Computed properties of AuBiOSe (P4/nmm)

This crystal was built from AgBiOSe (P4/nmm; itself a constructed crystal) by replacing Ag by Au.

How was it computed?
We optimised the atoms and lattice with plane-wave HSE06 in VASP, keeping the symmetry. We then ran r2SCAN+rVV10 (VASP) on the result. For comparison we relaxed it with r2SCAN (VASP) and the machine-learned potential SevenNet-l3i5.

Computing times, on virtual CPUs of a shared Intel Xeon server
Method | k-points | One run
HSE06 (VASP) | 4×4×2 | 8.1 min on 16 CPUs
r2SCAN (VASP) | 9×9×4 | 3.7 min on 2 CPUs
r2SCAN+rVV10 (VASP) | 9×9×4 | 4.9 min on 2 CPUs
MGGAC (VASP) | 9×9×4 | 3.3 min on 2 CPUs
HSE12 (VASP) | 5×5×2 | 7.9 min on 16 CPUs
SevenNet-l3i5 | n/a | under 1 s on 1 CPU
One run is the wall time to compute the 8-atom cell from scratch, at fixed geometry with those k-points, plus any analysis of its bands, orbitals and charges, which differs between methods. Semilocal runs correct the energies, forces and stresses of HSE06 (VASP) for a coarse k-mesh, and a single run's time leaves them out.

A machine-learned potential finds that this structure, once disturbed, distorts and gains at least 81 meV per atom. Spin-orbit coupling is left out of the properties listed below, though the crystal holds Bi. The HSE06 k-mesh is coarse, which can put its gap about 0.05 eV off.

What does the calculation predict?
Property | Method and value
Band gap (eV) | HSE06 gives 0.63, r2SCAN gives 0.31, r2SCAN+rVV10 gives 0.19
Formation energy (eV/atom) | HSE06 gives −0.514, r2SCAN gives −0.584, SevenNet-l3i5 gives −0.470
Volume per atom (Å³) | HSE06 gives 18.85, r2SCAN gives 19.06, SevenNet-l3i5 gives 19.46

What is known of its stability?
At 0 K, SevenNet-l3i5 finds it unstable, with imaginary vibration at the zone centre (down to 89i cm⁻¹).

Where are the atoms?
The crystal is tetragonal (P4/nmm). Its primitive cell in extended XYZ format, in Å:
8
Lattice="3.9618 0 0 0 3.9618 0 0 0 9.6094" pbc="T T T"
O 0 0 4.805
O 1.981 1.981 4.805
Se 1.981 0 7.629
Se 0 1.981 1.98
Au 0 0 0
Au 1.981 1.981 0
Bi 1.981 0 3.566
Bi 0 1.981 6.043